Relaxed surfaces of Nb12O29 (C2/m)

Miller indices refer to the conventional cell with roughly a = 21.1 Å, b = 3.9 Å, c = 16.0 Å, beta = 113.1°. A slab's termination, or an adsorbate's site, needn't be the most stable one. Unless it was free, the lattice is the bulk crystal's, which may come from another functional.

A (001) slab with H added as an adsorbate (HNb24O58, net moment 1.8 μB), relaxed in RPBE with the first 44 atoms held:
83
Lattice="7.6886 0 0 -1.9222 10.5773 0 0 0 27.8962" pbc="T T F"
O 0 10.571 6.212
O 3.844 10.571 6.212
O 0 2.079 6.359
O 3.844 2.079 6.359
O 1.922 4.415 6.369
O 5.766 4.415 6.369
O 0 6.15 6.369
O 3.844 6.15 6.369
O 1.922 8.486 6.356
O 5.766 8.486 6.356
Nb 1.922 10.572 6.726
Nb 5.766 10.572 6.726
Nb 0 3.867 6.81
Nb 3.844 3.867 6.81
Nb 1.922 6.698 6.81
Nb 5.766 6.698 6.81
O 1.922 10.572 8.482
O 5.766 10.572 8.482
O 0 3.885 8.58
O 3.844 3.885 8.58
O 1.922 6.683 8.58
O 5.766 6.683 8.58
O 0 10.576 10.517
O 3.844 10.576 10.517
O 1.922 4.392 10.63
O 5.766 4.392 10.63
O 0 6.181 10.63
O 3.844 6.181 10.63
O 0 2.037 10.707
O 3.844 2.037 10.707
O 1.922 8.537 10.706
O 5.766 8.537 10.706
Nb 0 3.858 10.788
Nb 3.844 3.858 10.788
Nb 1.922 6.716 10.789
Nb 5.766 6.716 10.789
Nb -1.922 10.576 10.785
Nb 1.922 10.576 10.785
O 0 0 12.698
O 3.844 0 12.698
O 0 3.968 12.698
O 3.844 3.968 12.698
O 1.922 6.61 12.698
O 5.766 6.61 12.698
Nb 3.776 0.005 14.612
Nb 0.017 3.858 14.609
Nb 3.858 3.862 14.616
Nb 1.934 6.725 14.62
Nb 5.778 6.713 14.608
Nb 5.699 10.57 14.622
O 0.025 2.04 14.713
O 3.867 2.041 14.69
O 5.777 4.391 14.742
O 0.011 6.189 14.743
O 3.851 6.183 14.748
O 1.946 8.548 14.686
O 5.788 8.536 14.693
O 1.931 4.396 14.754
O 1.941 0.006 14.878
O 5.784 0.007 14.876
O 3.852 3.919 16.801
O 0 3.984 16.791
O 5.767 6.59 16.768
O 1.92 6.707 16.799
O 3.877 0.032 16.896
O -1.895 10.506 16.89
Nb -0.043 4.185 18.55
Nb 5.811 6.516 18.538
Nb 3.796 3.899 18.586
Nb 1.977 6.766 18.587
Nb -1.878 10.347 18.649
Nb 3.874 0.04 18.654
O 3.887 2.104 19.036
O 1.953 4.417 19.036
O 3.82 6.218 19.035
O 5.855 8.463 18.958
O 1.952 8.569 19.008
O 5.668 4.459 19.148
O 5.807 0.032 19.18
O 1.944 0.069 19.15
O -0.227 2.238 19.235
O 0.107 6.234 19.16
H 6.542 2.062 19.512

A (001) slab with H added as an adsorbate (HNb24O58, net moment 1.6 μB), relaxed in RPBE with the first 44 atoms held:
83
Lattice="7.6886 0 0 -1.9222 10.5773 0 0 0 27.8962" pbc="T T F"
O 0 10.571 6.212
O 3.844 10.571 6.212
O 0 2.079 6.359
O 3.844 2.079 6.359
O 1.922 4.415 6.369
O 5.766 4.415 6.369
O 0 6.15 6.369
O 3.844 6.15 6.369
O 1.922 8.486 6.356
O 5.766 8.486 6.356
Nb 1.922 10.572 6.726
Nb 5.766 10.572 6.726
Nb 0 3.867 6.81
Nb 3.844 3.867 6.81
Nb 1.922 6.698 6.81
Nb 5.766 6.698 6.81
O 1.922 10.572 8.482
O 5.766 10.572 8.482
O 0 3.885 8.58
O 3.844 3.885 8.58
O 1.922 6.683 8.58
O 5.766 6.683 8.58
O 0 10.576 10.517
O 3.844 10.576 10.517
O 1.922 4.392 10.63
O 5.766 4.392 10.63
O 0 6.181 10.63
O 3.844 6.181 10.63
O 0 2.037 10.707
O 3.844 2.037 10.707
O 1.922 8.537 10.706
O 5.766 8.537 10.706
Nb 0 3.858 10.788
Nb 3.844 3.858 10.788
Nb 1.922 6.716 10.789
Nb 5.766 6.716 10.789
Nb -1.922 10.576 10.785
Nb 1.922 10.576 10.785
O 0 0 12.698
O 3.844 0 12.698
O 0 3.968 12.698
O 3.844 3.968 12.698
O 1.922 6.61 12.698
O 5.766 6.61 12.698
Nb 0.077 0.004 14.611
Nb 3.921 0.012 14.614
Nb -0.021 3.859 14.607
Nb 3.825 3.864 14.605
Nb 5.747 6.726 14.61
O -0.028 2.034 14.678
O 3.822 2.036 14.669
O 5.749 4.399 14.727
O -0.023 6.179 14.748
O 3.839 6.175 14.74
O 1.898 8.551 14.744
O 5.739 8.551 14.672
O 1.905 4.371 14.75
Nb 1.902 6.724 14.751
O -0.013 10.574 14.872
O 3.829 10.573 14.869
O -0.087 3.89 16.762
O 3.871 3.889 16.765
O 1.921 6.564 16.766
O 5.748 6.742 16.755
O 7.669 0.031 16.876
O 3.829 0.143 16.87
Nb -0.04 3.903 18.535
Nb 3.797 3.958 18.534
Nb 5.717 6.759 18.532
Nb 7.665 0.043 18.636
Nb 3.826 0.152 18.63
Nb 1.844 6.857 18.679
O 1.873 4.324 18.859
O -0.059 6.218 18.899
O 3.831 6.194 18.861
O 1.846 8.653 18.942
O -0.095 2.116 18.997
O 3.844 2.166 19.048
O 5.735 4.501 18.989
O 5.72 8.56 18.997
O 1.872 0.103 19.129
O 5.717 0.059 19.133
H 1.961 6.324 20.43
